Relaxed structures: V(110) on Zr-ended SrZrO3(010) (orthorhombic perovskite structure)

The metal film is strained to fit the substrate, and the learned potential PET-MAD placed it. DFT then relaxed the substrate's upper half and the film's two nearest planes, with the rest of the film rigid.

The interface (36 O, 12 Sr, 64 V and 12 Zr atoms), relaxed in r2SCAN+rVV10:
124
Lattice="0 5.8243 0 -17.3282 0 0 0 0 25.7899" pbc="T T F"
O -14.029 2.742 5.5
O -8.253 2.742 5.5
O -2.477 2.742 5.5
O -11.963 5.655 5.5
O -6.187 5.655 5.5
O -0.411 5.655 5.5
Sr -14.341 0.253 5.641
Sr -8.565 0.253 5.641
Sr -2.788 0.253 5.641
Sr -11.652 3.165 5.641
Sr -5.876 3.165 5.641
Sr -0.1 3.165 5.641
O -16.133 1.72 7.201
O -10.357 1.72 7.201
O -4.581 1.72 7.201
O -15.635 4.632 7.201
O -9.859 4.632 7.201
O -4.083 4.632 7.201
Zr -17.322 0.031 7.485
Zr -11.546 0.031 7.485
Zr -5.77 0.031 7.485
Zr -14.447 2.943 7.485
Zr -8.67 2.943 7.485
Zr -2.894 2.943 7.485
O -13.206 1.245 7.846
O -7.43 1.245 7.846
O -1.654 1.245 7.846
O -12.786 4.157 7.846
O -7.01 4.157 7.846
O -1.234 4.157 7.846
Sr -0.038 2.636 9.44
Sr -14.416 5.731 9.481
O -16.798 0.163 9.57
Sr -11.587 2.694 9.582
O -3.282 2.889 9.556
O -14.97 2.991 9.57
Sr -8.588 5.599 9.553
O -5.417 5.739 9.602
Sr -2.935 5.717 9.594
O -11.062 0.196 9.657
Sr -5.718 2.919 9.658
O -9.164 3.123 9.681
O -1.21 4.198 10.788
O -12.985 4.297 10.839
O -7.338 1.372 10.9
O -1.642 1.132 11.524
O -13.186 1.381 11.527
Zr -0.054 5.665 11.543
Zr -14.454 2.978 11.61
Zr -2.679 3.013 11.588
Zr -11.749 5.641 11.623
Zr -5.788 0.204 11.718
Zr -8.595 2.694 11.684
O -4.549 1.959 11.843
O -7.081 4.202 11.839
O -4.002 4.776 11.79
O -16.096 1.646 11.991
O -10.672 1.993 12.314
O -9.795 4.879 12.311
O -15.608 4.732 12.508
V -14.83 0.594 13.643
V -12.442 2.051 13.645
V -1.803 0.713 13.735
V -6.181 3.505 13.687
V -8.197 4.911 13.704
V -3.86 4.896 13.672
V -10.197 0.654 13.795
V -4.169 1.943 13.762
V -16.887 2.045 13.764
V -10.402 3.561 13.778
V -14.732 3.697 14.13
V -16.999 4.961 14.127
V -8.055 1.932 14.243
V -1.779 3.497 14.191
V -12.519 4.967 14.234
V -5.961 0.375 14.367
V -16.905 0.639 15.943
V -12.504 0.662 15.943
V -14.739 2.005 15.909
V -8.242 0.562 16.03
V -3.877 0.564 15.994
V -1.764 2.018 15.97
V -10.366 2.071 15.956
V -16.911 3.492 16.002
V -12.521 3.47 15.983
V -8.269 3.52 15.993
V -3.907 3.459 15.957
V -14.711 5.005 15.967
V -10.381 4.976 15.954
V -1.772 4.977 15.996
V -6.041 2.061 16.058
V -6.057 4.842 16.051
V -14.727 0.586 18.049
V -10.395 0.586 18.049
V -6.063 0.586 18.049
V -1.731 0.586 18.049
V -16.893 2.042 18.049
V -12.561 2.042 18.049
V -8.229 2.042 18.049
V -3.897 2.042 18.049
V -14.727 3.498 18.049
V -10.395 3.498 18.049
V -6.063 3.498 18.049
V -1.731 3.498 18.049
V -16.893 4.954 18.049
V -12.561 4.954 18.049
V -8.229 4.954 18.049
V -3.897 4.954 18.049
V -16.893 0.586 20.154
V -12.561 0.586 20.154
V -8.229 0.586 20.154
V -3.897 0.586 20.154
V -14.727 2.042 20.154
V -10.395 2.042 20.154
V -6.063 2.042 20.154
V -1.731 2.042 20.154
V -16.893 3.498 20.154
V -12.561 3.498 20.154
V -8.229 3.498 20.154
V -3.897 3.498 20.154
V -14.727 4.954 20.154
V -10.395 4.954 20.154
V -6.063 4.954 20.154
V -1.731 4.954 20.154

The substrate's slab alone (36 O, 12 Sr and 12 Zr atoms), relaxed in r2SCAN+rVV10:
60
Lattice="0 5.8243 0 -17.3282 0 0 0 0 25.7899" pbc="T T F"
O -14.029 2.742 5.5
O -8.253 2.742 5.5
O -2.477 2.742 5.5
O -11.963 5.655 5.5
O -6.187 5.655 5.5
O -0.411 5.655 5.5
Sr -14.341 0.253 5.641
Sr -8.565 0.253 5.641
Sr -2.788 0.253 5.641
Sr -11.652 3.165 5.641
Sr -5.876 3.165 5.641
Sr -0.1 3.165 5.641
O -16.133 1.72 7.201
O -10.357 1.72 7.201
O -4.581 1.72 7.201
O -15.635 4.632 7.201
O -9.859 4.632 7.201
O -4.083 4.632 7.201
Zr -17.322 0.031 7.485
Zr -11.546 0.031 7.485
Zr -5.77 0.031 7.485
Zr -14.447 2.943 7.485
Zr -8.67 2.943 7.485
Zr -2.894 2.943 7.485
O -13.206 1.245 7.846
O -7.43 1.245 7.846
O -1.654 1.245 7.846
O -12.786 4.157 7.846
O -7.01 4.157 7.846
O -1.234 4.157 7.846
O -16.912 0.056 9.583
O -11.136 0.055 9.583
O -5.36 0.056 9.583
O -14.858 2.969 9.582
O -9.082 2.968 9.582
O -3.305 2.968 9.582
Sr -11.62 2.789 9.712
Sr -5.844 2.79 9.712
Sr -0.068 2.79 9.712
Sr -14.376 5.702 9.711
Sr -8.6 5.702 9.711
Sr -2.823 5.703 9.711
O -13.073 1.385 11.313
O -7.297 1.385 11.313
O -1.521 1.384 11.313
O -12.924 4.295 11.315
O -7.148 4.295 11.314
O -1.371 4.295 11.315
Zr -14.505 2.888 11.532
Zr -8.729 2.888 11.532
Zr -2.953 2.888 11.532
Zr -17.261 5.8 11.533
Zr -11.484 5.8 11.533
Zr -5.708 5.8 11.533
O -16.008 1.575 11.841
O -10.232 1.575 11.841
O -4.455 1.574 11.841
O -15.761 4.484 11.839
O -9.985 4.484 11.84
O -4.209 4.483 11.839

The strained film alone (64 V atoms), relaxed in r2SCAN+rVV10:
64
Lattice="0 5.8243 0 -17.3282 0 0 0 0 25.7899" pbc="T T F"
V -14.808 0.619 14.239
V -10.476 0.619 14.239
V -6.144 0.619 14.239
V -1.812 0.619 14.239
V -16.974 2.075 14.239
V -12.642 2.075 14.239
V -8.31 2.075 14.239
V -3.978 2.075 14.239
V -14.808 3.531 14.239
V -10.476 3.531 14.239
V -6.144 3.531 14.239
V -1.812 3.531 14.239
V -16.974 4.987 14.239
V -12.642 4.987 14.239
V -8.31 4.987 14.239
V -3.978 4.987 14.239
V -16.974 0.62 16.192
V -12.642 0.62 16.192
V -8.31 0.62 16.192
V -3.978 0.62 16.192
V -14.808 2.076 16.192
V -10.476 2.076 16.192
V -6.144 2.076 16.192
V -1.812 2.076 16.192
V -16.974 3.532 16.192
V -12.642 3.532 16.192
V -8.31 3.532 16.192
V -3.978 3.532 16.192
V -14.808 4.988 16.192
V -10.476 4.988 16.192
V -6.144 4.988 16.192
V -1.812 4.988 16.192
V -14.807 0.621 18.268
V -10.475 0.621 18.268
V -6.143 0.621 18.268
V -1.811 0.621 18.268
V -16.973 2.077 18.268
V -12.641 2.077 18.268
V -8.309 2.077 18.268
V -3.977 2.077 18.268
V -14.807 3.533 18.268
V -10.475 3.533 18.268
V -6.143 3.533 18.268
V -1.811 3.533 18.268
V -16.973 4.989 18.268
V -12.641 4.989 18.268
V -8.309 4.989 18.268
V -3.977 4.989 18.268
V -16.973 0.621 20.373
V -12.641 0.621 20.373
V -8.309 0.621 20.373
V -3.977 0.621 20.373
V -14.807 2.077 20.373
V -10.475 2.077 20.373
V -6.143 2.077 20.373
V -1.811 2.077 20.373
V -16.973 3.533 20.373
V -12.641 3.533 20.373
V -8.309 3.533 20.373
V -3.977 3.533 20.373
V -14.807 4.989 20.373
V -10.475 4.989 20.373
V -6.143 4.989 20.373
V -1.811 4.989 20.373
